Relaxed point defects in Ge4Se9 (Pca21)

Each is one defect in a periodic cell, named by the atoms that it adds and removes. Nearby atoms may have rearranged, and its site needn't be the most stable one. Unless it was free, the lattice is the bulk crystal's, which may come from another functional.

One Se vacancy (Ge32Se71, charge -1, atomic moments summing to 0.7 μB), relaxed in r2SCAN+rVV10:
103
Lattice="0 7.0305 -12.0877 0 -7.0305 -12.0877 -17.8398 0 0" pbc="T T T"
Se -3.759 -0.402 -20.505
Se -12.744 0.374 -20.453
Se -0.134 -2.317 -20.157
Se -15.867 -1.234 -20.158
Se -6.959 1.21 -20.206
Se -9.067 2.295 -20.178
Ge -2.978 1.324 -19.092
Ge -11.94 -1.358 -19.05
Ge -4.007 -2.164 -18.93
Ge -12.942 2.148 -18.885
Se -6.286 -2.384 -18.361
Se -9.69 -1.159 -18.361
Se -0.752 1.128 -18.339
Se -15.208 2.401 -18.289
Ge -6.315 2.259 -18.168
Ge -15.242 -2.309 -18.125
Ge -0.718 -1.246 -18.104
Ge -9.652 1.214 -18.125
Se -4.326 1.459 -17.173
Se -13.244 -1.551 -17.107
Se -2.642 -2.106 -17.008
Se -11.549 2.068 -16.982
Se -16.891 -1.767 -16.507
Se -7.965 1.723 -16.542
Se -5.206 -0.401 -14.461
Se -5.703 -3.8 -14.43
Se -14.653 -3.327 -14.405
Se -14.004 0.358 -14.398
Se -5.745 3.228 -14.416
Se -14.702 3.747 -14.392
Se -17.693 -4.733 -14.325
Se -1.954 -5.794 -14.193
Se -1.949 1.24 -14.16
Se -8.831 -2.289 -14.12
Se -10.947 -1.223 -14.087
Se -17.677 2.325 -14.136
Se -8.848 4.806 -14.121
Ge -14.854 -1.415 -13.066
Ge -14.888 5.704 -13.053
Ge -5.861 -5.689 -13.013
Ge -5.934 1.323 -13.028
Ge -4.916 -2.167 -12.899
Ge -13.819 2.158 -12.861
Ge -4.938 4.865 -12.892
Ge -14.066 -4.931 -12.609
Se -11.558 -4.731 -12.389
Se -17.106 -1.154 -12.368
Se -8.101 -5.818 -12.259
Se -2.636 -2.321 -12.347
Se -8.157 1.138 -12.258
Se -11.538 2.444 -12.315
Se -2.651 4.681 -12.328
Ge -16.788 -5.597 -12.228
Se -17.056 6.037 -12.221
Ge -2.454 -4.707 -12.147
Ge -11.565 -2.408 -12.095
Ge -8.231 -1.244 -12.064
Ge -17.097 1.211 -12.096
Ge -2.593 2.298 -12.132
Ge -11.57 4.831 -12.083
Ge -8.223 5.873 -12.08
Se -4.439 -5.571 -11.143
Se -13.61 -1.691 -11.086
Se -4.57 1.472 -11.123
Se -13.585 5.527 -11.087
Se -6.306 -2.128 -10.985
Se -6.331 4.941 -10.985
Se -15.192 2.037 -10.946
Se -0.693 -5.046 -10.602
Se -9.926 -1.712 -10.485
Se -0.939 1.758 -10.512
Se -9.907 5.405 -10.481
Se -3.141 -3.787 -8.381
Se -3.767 -0.41 -8.427
Se -12.707 0.372 -8.435
Se -3.193 3.246 -8.381
Se -12.093 3.763 -8.359
Se -12.093 -3.29 -8.345
Se -0.123 -2.316 -8.071
Se -15.861 -1.222 -8.099
Se -6.953 1.22 -8.128
Se -9.058 2.311 -8.108
Ge -11.915 -1.343 -7.008
Ge -3.002 1.324 -7.012
Ge -3.99 -2.177 -6.854
Ge -12.937 2.13 -6.849
Se -6.27 -2.39 -6.281
Se -9.662 -1.154 -6.33
Se -0.762 1.155 -6.301
Se -15.213 2.34 -6.267
Ge -9.646 1.216 -6.064
Ge -6.317 2.262 -6.083
Ge -15.226 -2.241 -6.043
Ge -0.717 -1.213 -6.038
Se -13.236 -1.43 -5.068
Se -4.335 1.45 -5.084
Se -2.625 -2.082 -4.928
Se -11.556 2.044 -4.932
Se -7.973 1.724 -4.464
Se -16.872 -1.654 -4.434
Se -5.226 -0.416 -2.372
Se -14.022 0.386 -2.306
Se -10.956 -1.127 -2.032

One Se vacancy (Ge32Se71, charge +1, atomic moments summing to 0.6 μB), loosely relaxed in r2SCAN+rVV10:
103
Lattice="0 7.0305 -12.0877 0 -7.0305 -12.0877 -17.8398 0 0" pbc="T T T"
Se -3.798 -0.385 -20.5
Se -12.67 0.416 -20.453
Se -15.913 -1.252 -20.189
Se -6.943 1.144 -20.233
Se -9.055 2.214 -20.204
Ge -2.979 1.336 -19.097
Ge -11.933 -1.335 -19.048
Ge -4.035 -2.169 -18.945
Ge -12.93 2.176 -18.878
Se -6.316 -2.395 -18.392
Se -0.752 1.13 -18.359
Se -9.706 -1.191 -18.291
Se -15.21 2.363 -18.309
Ge -6.311 2.252 -18.216
Ge -15.283 -2.281 -18.145
Ge -0.762 -1.238 -18.124
Ge -9.64 1.188 -18.127
Se -13.337 -1.369 -17.161
Se -4.321 1.518 -17.18
Se -2.678 -2.093 -17.017
Se -11.516 2.092 -16.991
Se -7.943 1.72 -16.571
Se -16.931 -1.74 -16.525
Se -17.588 -4.758 -14.506
Se -5.242 -0.407 -14.53
Se -5.6 -3.841 -14.448
Se -14.467 -3.14 -14.389
Se -14.086 0.478 -14.429
Se -5.836 3.243 -14.392
Se -14.724 3.786 -14.42
Se -1.869 -5.704 -14.251
Se -10.998 -1.998 -14.17
Se -1.99 1.183 -14.177
Se -8.733 -2.583 -14.126
Se -17.745 2.295 -14.136
Se -8.753 4.813 -14.099
Ge -6.001 1.286 -13.065
Ge -14.836 5.75 -13.135
Ge -5.735 -5.708 -12.994
Ge -4.885 -2.143 -12.958
Ge -14.805 -1.251 -12.994
Ge -4.913 4.823 -12.861
Ge -14.329 -4.92 -12.824
Ge -13.848 2.234 -12.844
Ge -16.775 -5.562 -12.377
Se -2.582 -2.206 -12.445
Se -8.252 0.973 -12.373
Se -17.047 -1.14 -12.287
Se -11.579 2.512 -12.264
Se -2.639 4.583 -12.305
Se -7.949 -5.818 -12.155
Ge -2.36 -4.566 -12.202
Se -16.982 6.139 -12.22
Ge -8.227 -1.398 -12.085
Ge -17.14 1.236 -12.077
Ge -2.65 2.203 -12.127
Ge -11.505 4.905 -12.124
Ge -8.139 5.866 -12.038
Ge -11.68 -2.589 -11.941
Se -12.225 -4.912 -11.682
Se -4.261 -5.53 -11.153
Se -13.528 5.69 -11.176
Se -13.46 -1.304 -11.074
Se -4.653 1.405 -11.142
Se -6.251 -2.169 -11.022
Se -15.252 2.136 -10.945
Se -6.259 4.942 -10.925
Se -0.478 -4.781 -10.736
Se -9.869 -2.054 -10.497
Se -1.011 1.646 -10.496
Se -9.876 5.452 -10.481
Se -3.096 -3.779 -8.398
Se -3.764 -0.392 -8.445
Se -3.195 3.249 -8.393
Se -12.169 3.814 -8.367
Se -12.149 -3.205 -8.312
Se -12.653 0.404 -8.329
Se -0.125 -2.277 -8.081
Se -15.859 -1.194 -8.051
Se -6.973 1.174 -8.097
Se -9.07 2.268 -8.069
Se -0.176 4.689 -8.078
Ge -2.998 1.331 -7.017
Ge -4.002 -2.171 -6.893
Ge -11.923 -1.329 -6.898
Ge -12.931 2.193 -6.805
Se -6.303 -2.406 -6.424
Se -0.761 1.157 -6.287
Se -15.203 2.369 -6.198
Se -9.701 -1.147 -6.136
Ge -6.322 2.255 -6.079
Ge -15.257 -2.282 -6.025
Ge -0.746 -1.216 -6.034
Ge -9.649 1.229 -6
Se -4.34 1.429 -5.098
Se -13.274 -1.5 -4.991
Se -2.667 -2.081 -4.948
Se -11.54 2.154 -4.9
Se -16.935 -1.755 -4.423
Se -7.947 1.717 -4.428
Se -14.088 0.469 -2.45
Se -5.103 -0.434 -2.344
Se -10.837 -1.091 -2.064

One Se vacancy (Ge32Se71), relaxed in r2SCAN+D4:
103
Lattice="0 -14.0981 0 0 7.049 12.2461 -17.894 14.0981 0" pbc="T T T"
Ge -2.247 -4.641 0.121
Se -2.655 -2.301 0.077
Se -17.059 5.765 0.087
Ge -17.35 8.114 0.195
Se -4.159 -5.909 0.714
Se -13.514 -1.527 0.891
Se -13.435 5.784 0.86
Se -15.437 9.296 0.947
Se -4.558 1.454 0.953
Se -15.215 2.115 1.049
Se -6.243 4.951 1.004
Se -6.32 -2.282 1.067
Se -0.926 -12.355 1.528
Se -9.909 -1.948 1.493
Se -9.846 5.446 1.484
Se -0.903 -5.343 1.956
Se -3.92 -7.457 3.745
Se -3.349 -3.859 3.747
Se -3.895 -0.429 3.698
Se -12.837 0.416 3.687
Se -3.235 3.233 3.738
Se -12.172 3.848 3.701
Se -12.852 7.488 3.699
Se -12.191 10.891 3.752
Se -0.184 -9.341 4.017
Se -7.028 -5.785 4.023
Se -0.17 -2.336 4.027
Se -7.031 1.225 4.003
Se -9.112 2.349 4.032
Se -15.982 5.856 3.997
Se -9.123 9.409 4.042
Se -15.978 12.872 3.995
Ge -12.026 -1.285 5.121
Ge -3.075 1.299 5.09
Ge -12.028 5.759 5.089
Ge -3.113 -5.742 5.161
Ge -13.009 2.222 5.217
Ge -4.088 -2.197 5.27
Ge -4.081 4.839 5.27
Ge -13.031 9.262 5.262
Se -9.783 -1.096 5.805
Se -0.833 1.12 5.778
Se -15.274 2.441 5.827
Se -9.787 5.95 5.782
Se -0.873 -5.915 5.873
Se -6.337 -2.4 5.945
Se -6.334 4.61 5.902
Se -15.287 9.486 5.888
Ge -15.34 4.818 6.037
Ge -0.786 -8.284 6.069
Ge -6.4 -4.781 6.087
Ge -0.783 -1.241 6.052
Ge -9.726 1.268 6.069
Ge -6.386 2.235 6.056
Ge -9.739 8.311 6.066
Ge -15.328 11.862 6.052
Se -4.404 1.392 7.022
Se -13.347 5.616 7.022
Se -13.359 12.7 7.048
Se -4.429 -5.602 7.094
Se -11.65 2.129 7.144
Se -2.68 -2.118 7.156
Se -2.691 4.932 7.168
Se -11.652 9.165 7.168
Se -8.04 1.715 7.673
Se -17 5.322 7.655
Se -8.072 8.768 7.679
Se -17.001 12.379 7.653
Se -5.169 -0.537 9.702
Se -5.415 3.164 9.849
Se -14.691 3.911 9.769
Se -13.977 7.49 9.844
Se -14.539 14.558 9.787
Se -5.065 6.577 9.918
Se -5.834 10.176 9.889
Se -14.733 10.904 9.899
Se -1.929 -5.892 10.124
Se -8.781 4.662 10.111
Se -10.871 5.749 10.103
Se -17.759 9.364 10.132
Se -8.766 11.817 10.118
Se -10.852 12.914 10.061
Se -0.755 1.84 10.6
Ge -5.69 1.233 11.173
Ge -14.838 5.762 11.216
Ge -4.912 -2.254 11.309
Ge -5.922 8.287 11.307
Ge -14.93 12.791 11.306
Ge -14.047 16.316 11.29
Ge -13.84 9.284 11.387
Ge -4.859 4.797 11.475
Se -2.638 -2.458 11.878
Se -11.752 2.285 11.883
Se -17.072 20.053 11.933
Se -7.924 1.179 11.965
Se -11.581 9.55 11.997
Ge -2.586 -4.823 12.145
Ge -11.573 4.652 12.105
Se -8.142 8.038 12.053
Ge -11.495 11.931 12.119
Ge -8.21 5.662 12.195
Ge -17.134 8.315 12.184
Ge -8.132 12.916 12.151
